Relaxed structures from a DFT study of Pb on In's site in free-standing monolayer InSe

They can include metastable forms and reference structures, such as a clean host or a free molecule. Learned potentials proposed many of the starting structures, and made any amorphous part.

A slab (In71PbSe72, charge -2, net moment 1 μB), relaxed in r2SCAN+rVV10:
144
Lattice="24.0428 0 0 -12.0214 20.8217 0 0 0 21" pbc="T T F"
Se -0.012 2.436 7.412
Se -9.936 19.606 7.454
Se 4.004 2.312 7.618
Se 8.03 2.32 7.614
Se 2.02 5.839 7.603
Se 6.023 5.8 7.615
Se 10.03 5.796 7.647
Se -0.003 9.274 7.644
Se 4.02 9.287 7.64
Se -3.996 16.187 7.65
Se -5.961 19.654 7.611
Se -1.972 19.662 7.636
Se 12.04 2.317 7.66
Se 16.049 2.312 7.697
Se -2.023 5.787 7.673
Se 14.031 5.787 7.675
Se 18.031 5.765 7.687
Se -4.016 9.255 7.667
Se 8.025 9.277 7.666
Se 12.022 9.268 7.679
Se 16.021 9.257 7.686
Se -6.019 12.724 7.671
Se -2.003 12.728 7.666
Se 2.018 12.744 7.677
Se 14.003 12.745 7.699
Se 6.03 12.762 7.689
Se 10.026 12.754 7.709
Se -8.029 16.188 7.69
Se 0.021 16.2 7.676
Se 4.044 16.218 7.726
Se 2.04 19.664 7.682
Se 20.042 2.249 7.794
Se 11.969 16.245 7.816
Se 8.072 16.264 7.837
Se 6.09 19.683 7.827
Se 10.138 19.739 7.883
In 1.943 3.478 8.817
In -8.038 20.774 8.834
In 8.034 0.005 8.894
In 12.04 -0.002 8.929
In -1.921 3.437 8.911
In 6.007 3.472 8.877
In 10.02 3.474 8.912
In 0.005 6.947 8.904
In 8.015 6.947 8.915
In 12.024 6.948 8.941
In 4.019 6.958 8.895
In -2.006 10.41 8.935
In 2.006 10.415 8.927
In 6.016 10.433 8.935
In -4.011 13.883 8.939
In 0.001 13.884 8.945
In -10.008 17.445 8.944
In -6.004 17.358 8.916
In -2 17.356 8.927
In 16.047 0.008 8.99
In 0.322 0.22 8.987
In 14.038 3.47 8.952
In 18.045 3.463 8.999
In 16.035 6.937 8.957
In 20.031 6.94 8.951
In -6.011 10.414 8.952
In 10.021 10.43 8.96
In 14.021 10.426 8.962
In -8.018 13.884 8.96
In 4.018 13.893 8.974
In 8.028 13.903 9
In 12.019 13.907 9.015
In 2.017 17.359 8.972
In 6.021 17.362 9.072
In 10.045 17.466 9.181
In 8.116 20.797 9.165
In 1.947 3.423 11.612
In -8.055 20.797 11.627
In 8.013 0.006 11.677
In 11.994 0 11.715
In -1.962 3.434 11.716
In 6.004 3.469 11.661
In 10.008 3.472 11.701
In 14.024 3.472 11.741
In 0.005 6.927 11.692
In 4.002 6.926 11.68
In 8.007 6.936 11.703
In 12.018 6.944 11.728
In 16.03 6.937 11.746
In 20.027 6.934 11.734
In -6.011 10.408 11.74
In -2.01 10.399 11.724
In 1.993 10.392 11.716
In 5.992 10.388 11.722
In 10.015 10.417 11.749
In -4.018 13.88 11.727
In -0.015 13.872 11.732
In 16.025 13.872 11.743
In -10.008 17.401 11.749
In -6.012 17.362 11.704
In -2.021 17.353 11.717
In 15.96 0.003 11.769
In 18.036 3.455 11.783
In 14.019 10.422 11.751
In 7.979 13.829 11.78
In 3.989 13.864 11.764
In 12.008 13.906 11.8
In 1.979 17.348 11.761
In 5.966 17.331 11.858
In 9.912 17.392 11.991
In 7.987 20.725 11.975
Pb 11.823 20.653 12.002
Se 3.986 2.306 12.88
Se 2.013 5.753 12.926
Se -6.006 19.69 12.937
Se 7.999 2.317 12.96
Se 12.001 2.316 12.99
Se 16.006 2.321 13.047
Se 20.06 2.338 13.048
Se -2.001 5.776 12.967
Se 6.003 5.771 12.961
Se 10.008 5.781 12.986
Se 14.015 5.788 13.013
Se 18.028 5.79 13.033
Se -4.009 9.249 13.012
Se -0.007 9.234 12.989
Se 3.992 9.223 12.986
Se 8.003 9.239 12.996
Se 12.017 9.248 13.018
Se 16.026 9.255 13.016
Se -6.009 12.718 13.017
Se -2.017 12.713 13.002
Se 1.975 12.696 13.01
Se 5.968 12.667 13.041
Se 14.028 12.724 13.042
Se -8.001 16.189 12.987
Se -4.018 16.196 12.994
Se -0.036 16.184 13.01
Se -2.028 19.67 12.986
Se 1.933 19.662 13.035
Se 0.032 2.414 13.093
Se 10.01 12.709 13.058
Se 7.916 16.073 13.124
Se 3.936 16.156 13.074
Se 12.049 16.22 13.066
Se -9.85 19.629 13.133
Se 5.851 19.653 13.113
Se 9.565 19.423 13.588

A slab (In71PbSe72, charge +1), relaxed in HSE06:
144
Lattice="24.2335 0 0 -12.1167 20.9868 0 0 0 21" pbc="T T F"
Se 4.058 2.343 7.833
Se 20.176 2.343 7.832
Se 0 2.459 7.826
Se 12.117 16.301 7.833
Se -9.987 19.758 7.825
Se 9.987 19.758 7.826
Se 8.087 2.332 7.859
Se 12.117 2.331 7.861
Se 16.147 2.332 7.859
Se -2.025 5.845 7.855
Se 2.026 5.845 7.855
Se 6.063 5.837 7.859
Se 10.099 5.831 7.86
Se 14.135 5.831 7.86
Se 18.171 5.837 7.859
Se -4.04 9.333 7.86
Se 0 9.33 7.861
Se 4.04 9.333 7.86
Se 8.077 9.328 7.861
Se 12.117 9.326 7.86
Se 16.156 9.328 7.861
Se -6.054 12.822 7.86
Se -2.018 12.826 7.861
Se 2.018 12.826 7.861
Se 6.054 12.822 7.86
Se 10.093 12.818 7.859
Se 14.141 12.818 7.86
Se -8.068 16.31 7.855
Se -4.037 16.322 7.862
Se 0 16.322 7.861
Se 4.037 16.322 7.861
Se 8.068 16.31 7.855
Se -6.042 19.819 7.855
Se -2.014 19.819 7.86
Se 2.014 19.819 7.86
Se 6.042 19.819 7.855
In 0 -0.001 8.524
In 4.111 0.042 9.119
In 8.098 0.003 9.117
In 12.117 0.003 9.119
In 16.135 0.003 9.116
In 20.122 0.043 9.118
In 2.093 3.54 9.119
In 6.084 3.513 9.111
In 10.106 3.503 9.117
In 14.128 3.503 9.117
In 18.15 3.513 9.11
In 22.141 3.54 9.118
In 0 7.007 9.114
In 4.051 7.012 9.116
In 8.087 7 9.117
In 12.117 6.996 9.118
In 16.147 7 9.117
In 20.182 7.012 9.116
In -2.02 10.498 9.117
In 2.02 10.498 9.117
In 6.061 10.492 9.119
In 10.098 10.484 9.117
In 14.136 10.484 9.117
In 18.173 10.492 9.119
In -4.035 13.988 9.117
In 0 13.991 9.118
In 4.036 13.988 9.117
In 8.07 13.972 9.117
In 12.117 13.962 9.111
In 16.163 13.973 9.117
In 10.098 17.406 9.118
In 14.136 17.406 9.118
In -6.048 17.483 9.115
In -2.015 17.488 9.117
In 2.015 17.488 9.117
In 6.048 17.483 9.114
Pb 0 0.001 11.616
In 4.08 0.02 11.914
In 8.09 0.004 11.918
In 12.117 0.003 11.919
In 16.144 0.004 11.917
In 20.154 0.02 11.913
In 2.057 3.523 11.914
In 6.075 3.508 11.914
In 10.104 3.502 11.918
In 14.13 3.502 11.918
In 18.158 3.508 11.913
In 22.177 3.523 11.914
In 0 7.005 11.913
In 4.048 7.004 11.917
In 8.085 6.999 11.918
In 12.117 6.996 11.918
In 16.149 6.999 11.918
In 20.186 7.004 11.917
In -2.021 10.497 11.917
In 2.021 10.497 11.917
In 6.061 10.492 11.919
In 10.098 10.486 11.918
In 14.136 10.486 11.918
In 18.173 10.492 11.919
In -4.037 13.989 11.917
In 0 13.991 11.918
In 4.037 13.989 11.917
In 8.075 13.979 11.918
In 12.117 13.972 11.914
In 16.159 13.979 11.918
In 10.094 17.444 11.913
In 14.14 17.444 11.913
In -6.05 17.485 11.913
In -2.016 17.489 11.917
In 2.016 17.489 11.917
In 6.05 17.484 11.913
Se 0 2.293 13.084
Se -10.132 19.841 13.083
Se 10.132 19.841 13.083
Se 4.046 2.337 13.174
Se 8.08 2.333 13.17
Se 12.117 2.332 13.175
Se 16.154 2.333 13.17
Se 20.187 2.336 13.174
Se -2.017 5.831 13.171
Se 2.017 5.831 13.171
Se 6.06 5.831 13.17
Se 10.098 5.83 13.174
Se 14.136 5.83 13.174
Se 18.173 5.831 13.17
Se -4.038 9.328 13.174
Se 0 9.326 13.17
Se 4.038 9.328 13.174
Se 8.078 9.327 13.175
Se 12.117 9.327 13.174
Se 16.155 9.327 13.175
Se -6.057 12.826 13.174
Se -2.019 12.825 13.173
Se 2.019 12.825 13.173
Se 6.057 12.826 13.174
Se 10.097 12.823 13.17
Se 14.136 12.823 13.17
Se -8.076 16.324 13.171
Se -4.04 16.324 13.171
Se 0 16.323 13.173
Se 4.04 16.324 13.17
Se 8.076 16.324 13.171
Se 12.117 16.315 13.175
Se -6.059 19.819 13.171
Se -2.019 19.82 13.174
Se 2.019 19.82 13.174
Se 6.059 19.819 13.171

A slab (In71PbSe72, net moment 1 μB), relaxed in HSE06:
144
Lattice="24.2335 0 0 -12.1167 20.9868 0 0 0 21" pbc="T T F"
Se 0 2.418 7.747
Se -10.018 19.775 7.738
Se 10.022 19.778 7.747
Se 4.031 2.328 7.844
Se 8.077 2.333 7.812
Se 12.117 2.332 7.811
Se 16.158 2.333 7.813
Se 20.204 2.327 7.848
Se -2.023 5.833 7.833
Se 2.023 5.834 7.832
Se 6.059 5.828 7.812
Se 10.098 5.83 7.808
Se 14.136 5.83 7.809
Se 18.175 5.827 7.814
Se -4.039 9.33 7.808
Se 0 9.328 7.815
Se 4.039 9.331 7.808
Se 8.079 9.327 7.81
Se 12.117 9.327 7.808
Se 16.156 9.327 7.811
Se -6.055 12.823 7.808
Se -2.019 12.825 7.813
Se 2.019 12.825 7.812
Se 6.056 12.823 7.807
Se 10.099 12.825 7.812
Se 14.135 12.825 7.812
Se -8.075 16.316 7.829
Se -4.037 16.322 7.814
Se 0.001 16.323 7.812
Se 4.038 16.323 7.815
Se 8.076 16.318 7.831
Se 12.116 16.331 7.843
Se -6.051 19.822 7.829
Se -2.016 19.82 7.807
Se 2.017 19.82 7.808
Se 6.054 19.822 7.832
In -12.111 20.983 8.833
In 8.09 0.003 9.068
In 12.117 0 9.063
In 16.145 0.003 9.07
In -2.011 3.503 9.092
In 2.012 3.504 9.089
In 6.064 3.501 9.074
In 10.098 3.499 9.064
In 14.137 3.499 9.065
In 18.171 3.5 9.076
In 0 7.002 9.079
In 4.048 7.004 9.069
In 8.08 6.995 9.064
In 12.117 6.995 9.063
In 16.155 6.995 9.065
In 20.186 7.004 9.07
In -6.058 10.493 9.063
In -2.021 10.494 9.067
In 2.021 10.494 9.066
In 6.058 10.494 9.063
In 10.099 10.492 9.064
In 14.135 10.492 9.064
In -4.039 13.989 9.066
In 0 13.991 9.066
In 4.039 13.99 9.066
In 8.075 13.979 9.069
In 12.117 13.985 9.074
In 16.159 13.979 9.068
In -10.087 17.492 9.085
In -6.052 17.485 9.076
In -2.018 17.49 9.066
In 2.019 17.49 9.066
In 6.053 17.485 9.078
In 10.088 17.492 9.088
In -8.075 20.977 9.085
In 8.077 20.977 9.091
In 8.099 0.003 11.866
In 12.116 0 11.862
In 16.134 0.003 11.867
In -2.009 3.527 11.898
In 2.011 3.527 11.895
In 6.063 3.501 11.872
In 10.098 3.5 11.863
In 14.136 3.5 11.864
In 18.171 3.5 11.874
In 0.001 7.01 11.877
In 4.053 7.014 11.866
In 8.081 6.995 11.863
In 12.117 6.996 11.862
In 16.153 6.995 11.864
In 20.181 7.014 11.867
In -6.059 10.494 11.863
In -2.021 10.497 11.867
In 2.022 10.497 11.866
In 6.059 10.493 11.862
In 10.099 10.491 11.863
In 14.135 10.491 11.864
In -4.038 13.988 11.866
In 0 13.991 11.864
In 4.037 13.988 11.866
In 8.07 13.97 11.866
In 12.117 13.986 11.871
In 16.163 13.972 11.866
In -10.07 17.484 11.89
In -6.046 17.482 11.874
In -2.016 17.489 11.866
In 2.016 17.489 11.866
In 6.046 17.481 11.876
In 10.068 17.482 11.894
In -8.059 20.966 11.891
In 8.058 20.964 11.897
Pb 24.228 0.004 11.975
Se 4.039 2.331 13.115
Se 8.083 2.334 13.122
Se 12.117 2.332 13.115
Se 16.15 2.334 13.124
Se 20.196 2.331 13.118
Se 6.063 5.833 13.123
Se 10.1 5.831 13.118
Se 14.134 5.831 13.118
Se 18.171 5.834 13.124
Se -2.035 5.866 13.127
Se 2.036 5.866 13.126
Se -4.043 9.339 13.125
Se 0 9.342 13.125
Se 4.043 9.339 13.124
Se 8.079 9.327 13.115
Se 12.117 9.325 13.118
Se 16.155 9.327 13.116
Se -6.051 12.818 13.124
Se -2.018 12.827 13.12
Se 2.018 12.827 13.12
Se 6.051 12.816 13.124
Se 10.097 12.819 13.122
Se 14.137 12.819 13.122
Se -8.057 16.294 13.124
Se -4.028 16.317 13.124
Se 0 16.321 13.119
Se 4.027 16.316 13.125
Se 8.055 16.291 13.126
Se 12.117 16.324 13.115
Se -6.023 19.817 13.123
Se -2.009 19.819 13.124
Se 2.007 19.819 13.124
Se 6.02 19.816 13.127
Se 0.002 2.501 13.262
Se -9.959 19.741 13.251
Se 9.953 19.735 13.26

A slab (In71PbSe72, net moment 1 μB), relaxed in HSE06:
144
Lattice="24.2335 0 0 -12.1167 20.9868 0 0 0 21" pbc="T T F"
Se 0 2.419 7.746
Se -10.022 19.777 7.747
Se 10.02 19.776 7.742
Se 4.032 2.328 7.847
Se 8.077 2.334 7.814
Se 12.117 2.333 7.813
Se 16.157 2.334 7.813
Se 20.202 2.328 7.845
Se -2.023 5.835 7.831
Se 2.023 5.835 7.832
Se 6.059 5.828 7.814
Se 10.098 5.83 7.811
Se 14.136 5.83 7.81
Se 18.174 5.828 7.813
Se -4.039 9.331 7.808
Se 0 9.329 7.815
Se 4.039 9.331 7.809
Se 8.079 9.327 7.813
Se 12.117 9.327 7.81
Se 16.155 9.327 7.812
Se -6.055 12.824 7.808
Se -2.019 12.826 7.813
Se 2.02 12.826 7.813
Se 6.056 12.824 7.809
Se 10.099 12.826 7.813
Se 14.134 12.825 7.812
Se -8.075 16.317 7.831
Se -4.037 16.323 7.815
Se 0 16.323 7.813
Se 4.038 16.323 7.814
Se 8.076 16.318 7.831
Se 12.117 16.332 7.845
Se -6.052 19.822 7.832
Se -2.016 19.82 7.809
Se 2.017 19.82 7.808
Se 6.053 19.822 7.831
In 24.231 -0.001 8.836
In 8.09 0.003 9.07
In 12.117 0 9.064
In 16.144 0.003 9.069
In -2.013 3.505 9.088
In 2.012 3.505 9.089
In 6.064 3.501 9.076
In 10.098 3.499 9.066
In 14.136 3.5 9.065
In 18.17 3.501 9.075
In 0 7.003 9.078
In 4.048 7.004 9.07
In 8.079 6.995 9.066
In 12.117 6.996 9.065
In 16.154 6.995 9.065
In 20.186 7.005 9.069
In -6.058 10.494 9.063
In -2.021 10.494 9.067
In 2.021 10.494 9.067
In 6.058 10.494 9.064
In 10.099 10.493 9.065
In 14.135 10.493 9.065
In -4.039 13.99 9.067
In 0 13.992 9.067
In 4.04 13.99 9.067
In 8.075 13.98 9.069
In 12.117 13.985 9.075
In 16.159 13.979 9.069
In -10.088 17.492 9.088
In -6.052 17.485 9.078
In -2.018 17.49 9.067
In 2.019 17.49 9.067
In 6.052 17.486 9.077
In 10.088 17.493 9.088
In -8.075 20.977 9.089
In 8.077 20.977 9.088
In 8.1 0.004 11.867
In 12.117 0.001 11.863
In 16.134 0.004 11.866
In -2.011 3.527 11.893
In 2.011 3.527 11.895
In 6.063 3.501 11.874
In 10.098 3.501 11.866
In 14.135 3.501 11.865
In 18.171 3.501 11.873
In 0.001 7.01 11.876
In 4.053 7.013 11.867
In 8.081 6.995 11.866
In 12.117 6.996 11.864
In 16.153 6.995 11.865
In 20.181 7.014 11.866
In -6.058 10.494 11.862
In -2.021 10.497 11.867
In 2.022 10.496 11.867
In 6.059 10.493 11.863
In 10.099 10.491 11.865
In 14.135 10.491 11.865
In -4.037 13.988 11.867
In 0 13.992 11.865
In 4.038 13.988 11.867
In 8.07 13.97 11.866
In 12.117 13.986 11.873
In 16.165 13.971 11.866
In -10.067 17.482 11.894
In -6.045 17.482 11.876
In -2.016 17.49 11.867
In 2.016 17.49 11.867
In 6.046 17.482 11.875
In 10.069 17.482 11.894
In -8.057 20.965 11.895
In 8.058 20.966 11.893
Pb 0.001 0 11.976
Se 4.038 2.331 13.117
Se 8.084 2.334 13.125
Se 12.117 2.333 13.117
Se 16.151 2.334 13.124
Se 20.196 2.332 13.116
Se 6.063 5.834 13.125
Se 10.1 5.831 13.12
Se 14.134 5.831 13.119
Se 18.171 5.834 13.123
Se -2.035 5.866 13.125
Se 2.035 5.865 13.127
Se -4.042 9.339 13.124
Se 0 9.341 13.126
Se 4.043 9.338 13.125
Se 8.079 9.327 13.117
Se 12.117 9.325 13.119
Se 16.156 9.327 13.116
Se -6.05 12.817 13.124
Se -2.017 12.827 13.12
Se 2.018 12.826 13.121
Se 6.051 12.817 13.125
Se 10.097 12.82 13.124
Se 14.138 12.82 13.123
Se -8.054 16.292 13.126
Se -4.027 16.317 13.126
Se 0 16.322 13.12
Se 4.028 16.317 13.125
Se 8.056 16.293 13.125
Se 12.117 16.324 13.116
Se -6.02 19.817 13.126
Se -2.008 19.819 13.125
Se 2.009 19.819 13.125
Se 6.021 19.817 13.125
Se -0.001 2.499 13.257
Se -9.953 19.737 13.258
Se 9.955 19.738 13.256

A slab (In71PbSe72, charge -1), relaxed in HSE06:
144
Lattice="24.2335 0 0 -12.1167 20.9868 0 0 0 21" pbc="T T F"
Se 8.064 2.333 7.699
Se 12.116 2.332 7.685
Se 16.168 2.333 7.699
Se -2.016 5.81 7.744
Se 2.015 5.81 7.744
Se 6.054 5.813 7.699
Se 10.096 5.826 7.681
Se 14.137 5.826 7.681
Se 18.178 5.813 7.699
Se -4.037 9.324 7.68
Se -0.001 9.314 7.707
Se 4.036 9.324 7.68
Se 8.08 9.323 7.685
Se 12.116 9.326 7.682
Se 16.153 9.323 7.685
Se -6.058 12.825 7.681
Se -2.021 12.821 7.692
Se 2.02 12.821 7.692
Se 6.057 12.825 7.681
Se 10.107 12.832 7.699
Se 14.126 12.832 7.699
Se -8.09 16.331 7.743
Se -4.048 16.325 7.706
Se -0.001 16.321 7.692
Se 4.047 16.325 7.706
Se 8.089 16.331 7.743
Se -6.075 19.822 7.744
Se -2.022 19.816 7.68
Se 2.021 19.816 7.68
Se 6.073 19.822 7.743
Se -0.001 2.292 7.786
Se 4.011 2.313 7.787
Se 20.222 2.313 7.787
Se 12.116 16.351 7.788
Se -10.128 19.835 7.782
Se 10.127 19.835 7.781
In 10.091 3.494 8.938
In 14.141 3.494 8.938
In 8.073 6.988 8.938
In 12.116 6.993 8.933
In 16.159 6.988 8.938
In -6.056 10.492 8.93
In -2.023 10.487 8.945
In 2.022 10.486 8.945
In 6.055 10.492 8.93
In 10.099 10.496 8.939
In 14.134 10.496 8.939
In -4.044 13.988 8.946
In -0.001 13.988 8.942
In 4.043 13.988 8.946
In -2.022 17.49 8.945
In 2.021 17.49 8.945
In -0.001 20.981 8.93
In 8.081 -0.001 8.951
In 16.151 -0.001 8.951
In -1.977 3.479 9.034
In 1.976 3.478 9.034
In 6.046 3.488 8.98
In 18.186 3.488 8.98
In -0.001 6.987 8.988
In 4.042 6.995 8.951
In 20.191 6.995 8.951
In 8.077 13.984 8.952
In 12.116 14.002 8.981
In 16.156 13.984 8.952
In -10.089 17.531 9.032
In -6.063 17.488 8.988
In 6.062 17.488 8.988
In 10.088 17.532 9.032
In -8.114 20.954 9.032
In 8.113 20.954 9.032
In 12.116 20.981 9.305
In 16.111 -0.002 11.745
In 10.095 3.498 11.736
In 14.138 3.498 11.736
In 4.061 7.03 11.745
In 8.079 6.989 11.736
In 12.116 6.993 11.731
In 16.154 6.989 11.737
In 20.172 7.03 11.745
In -6.058 10.491 11.728
In -2.024 10.495 11.745
In 2.023 10.495 11.745
In 6.057 10.491 11.728
In 10.101 10.491 11.737
In 14.132 10.491 11.737
In 8.056 13.95 11.746
In 16.176 13.95 11.746
In -4.038 13.983 11.745
In -0.001 13.988 11.74
In 4.037 13.983 11.745
In -2.014 17.487 11.745
In 2.013 17.487 11.745
In -3.995 20.985 11.745
In -0.001 20.983 11.727
In 6.049 3.489 11.777
In 18.184 3.489 11.777
In -1.997 3.551 11.836
In 1.996 3.551 11.836
In 0 7.007 11.789
In 12.116 13.999 11.778
In -10.038 17.478 11.835
In -6.046 17.478 11.789
In 6.045 17.478 11.789
In 10.037 17.479 11.834
In -8.042 20.936 11.835
In 8.041 20.936 11.834
Pb 12.116 20.984 12.476
Se 4.041 2.33 13.038
Se 8.095 2.332 13.006
Se 12.116 2.33 12.982
Se 16.138 2.332 13.006
Se 20.191 2.33 13.038
Se 6.069 5.84 13.005
Se 10.103 5.83 12.99
Se 14.13 5.83 12.99
Se 18.164 5.84 13.005
Se -2.068 5.924 13.034
Se 2.067 5.924 13.034
Se 8.078 9.324 12.982
Se 12.116 9.318 12.99
Se 16.154 9.324 12.983
Se -4.052 9.354 13.005
Se -0.001 9.359 13.01
Se 4.051 9.354 13.004
Se -6.039 12.796 13.005
Se -2.015 12.825 12.997
Se 2.014 12.825 12.997
Se 6.038 12.796 13.005
Se 10.091 12.806 13.006
Se 14.142 12.806 13.007
Se -8.018 16.23 13.033
Se 8.017 16.23 13.032
Se -4.01 16.303 13.01
Se 0 16.314 12.996
Se 4.009 16.303 13.01
Se 12.116 16.318 13.037
Se -5.951 19.811 13.032
Se -1.988 19.814 13.005
Se 1.986 19.814 13.005
Se 5.95 19.811 13.032
Se 0 2.782 13.32
Se -9.706 19.592 13.318
Se 9.704 19.592 13.319

A slab (In71PbSe72, charge +1), relaxed in rev-vdW-DF2:
144
Lattice="24.2958 0 0 -12.1479 21.0408 0 0 0 21" pbc="T T F"
Se 4.069 2.349 7.796
Se 8.108 2.338 7.823
Se 12.148 2.338 7.825
Se 16.188 2.338 7.824
Se 20.228 2.349 7.796
Se 0 2.483 7.78
Se 10.126 5.846 7.826
Se 14.171 5.846 7.826
Se -2.031 5.86 7.819
Se 2.031 5.86 7.819
Se 6.079 5.853 7.823
Se 18.217 5.853 7.824
Se 12.148 9.349 7.826
Se -4.051 9.357 7.823
Se 0 9.354 7.823
Se 4.051 9.357 7.823
Se 8.099 9.352 7.826
Se 16.198 9.351 7.826
Se 10.119 12.85 7.824
Se 14.177 12.85 7.823
Se -6.069 12.854 7.823
Se -2.023 12.859 7.823
Se 2.024 12.859 7.823
Se 6.07 12.854 7.823
Se 12.148 16.343 7.796
Se -8.089 16.352 7.819
Se -4.047 16.364 7.823
Se 0 16.364 7.823
Se 4.047 16.364 7.823
Se 8.089 16.352 7.819
Se -9.997 19.799 7.78
Se 9.997 19.799 7.78
Se -6.058 19.87 7.819
Se -2.019 19.87 7.822
Se 2.019 19.87 7.822
Se 6.058 19.87 7.819
In 0 0 8.475
In 4.124 0.045 9.122
In 8.12 0.003 9.116
In 12.148 0.003 9.119
In 16.176 0.003 9.116
In 20.172 0.045 9.123
In 2.101 3.549 9.122
In 6.1 3.522 9.11
In 10.132 3.512 9.119
In 14.164 3.512 9.119
In 18.196 3.522 9.111
In 22.195 3.549 9.122
In 0 7.025 9.113
In 4.063 7.03 9.116
In 8.108 7.018 9.119
In 12.148 7.014 9.121
In 16.188 7.018 9.119
In 20.233 7.03 9.116
In -2.025 10.525 9.115
In 2.026 10.525 9.115
In 6.076 10.519 9.119
In 10.124 10.51 9.119
In 14.172 10.51 9.119
In 18.22 10.519 9.119
In -4.046 14.024 9.115
In 0 14.027 9.115
In 4.046 14.024 9.115
In 8.091 14.007 9.116
In 12.148 13.997 9.111
In 16.205 14.007 9.116
In 10.125 17.447 9.123
In 14.171 17.447 9.122
In -6.064 17.528 9.113
In -2.02 17.532 9.115
In 2.021 17.533 9.115
In 6.064 17.528 9.113
Pb 0.001 -0.001 11.606
In 4.088 0.016 11.925
In 8.112 0.003 11.924
In 12.148 0.002 11.926
In 16.185 0.003 11.924
In 20.208 0.016 11.925
In 2.059 3.532 11.925
In 6.09 3.516 11.92
In 10.13 3.511 11.926
In 14.166 3.511 11.927
In 18.206 3.516 11.921
In 22.238 3.532 11.924
In 0 7.024 11.919
In 4.058 7.023 11.924
In 8.106 7.017 11.927
In 12.148 7.013 11.929
In 16.19 7.017 11.927
In 20.238 7.023 11.924
In -6.075 10.519 11.927
In -2.026 10.524 11.922
In 2.026 10.524 11.922
In 6.076 10.519 11.927
In 10.124 10.513 11.927
In 14.172 10.513 11.927
In -4.047 14.024 11.922
In 0 14.027 11.922
In 4.047 14.024 11.922
In 8.095 14.015 11.924
In 12.148 14.009 11.921
In 16.201 14.015 11.924
In -6.064 17.529 11.919
In -2.021 17.533 11.922
In 2.021 17.533 11.922
In 6.065 17.529 11.919
In 10.118 17.492 11.925
In 14.178 17.493 11.925
Se 0 2.298 13.126
Se -10.157 19.892 13.129
Se 10.158 19.892 13.128
Se 4.057 2.342 13.216
Se 8.1 2.338 13.213
Se 12.148 2.337 13.219
Se 16.196 2.338 13.213
Se 20.24 2.342 13.217
Se -2.022 5.848 13.214
Se 2.023 5.848 13.214
Se 6.075 5.845 13.213
Se 10.124 5.845 13.22
Se 14.173 5.845 13.22
Se 18.221 5.845 13.213
Se -4.048 9.353 13.217
Se 0 9.351 13.212
Se 4.048 9.353 13.217
Se 8.098 9.352 13.219
Se 12.148 9.351 13.22
Se 16.198 9.352 13.219
Se -6.072 12.859 13.217
Se -2.024 12.859 13.214
Se 2.024 12.859 13.214
Se 6.072 12.859 13.217
Se 10.123 12.857 13.213
Se 14.173 12.857 13.213
Se -8.094 16.365 13.214
Se -4.049 16.365 13.212
Se 0 16.364 13.214
Se 4.049 16.365 13.212
Se 8.094 16.365 13.214
Se 12.148 16.357 13.217
Se -6.071 19.868 13.214
Se -2.024 19.87 13.216
Se 2.024 19.87 13.217
Se 6.072 19.868 13.214
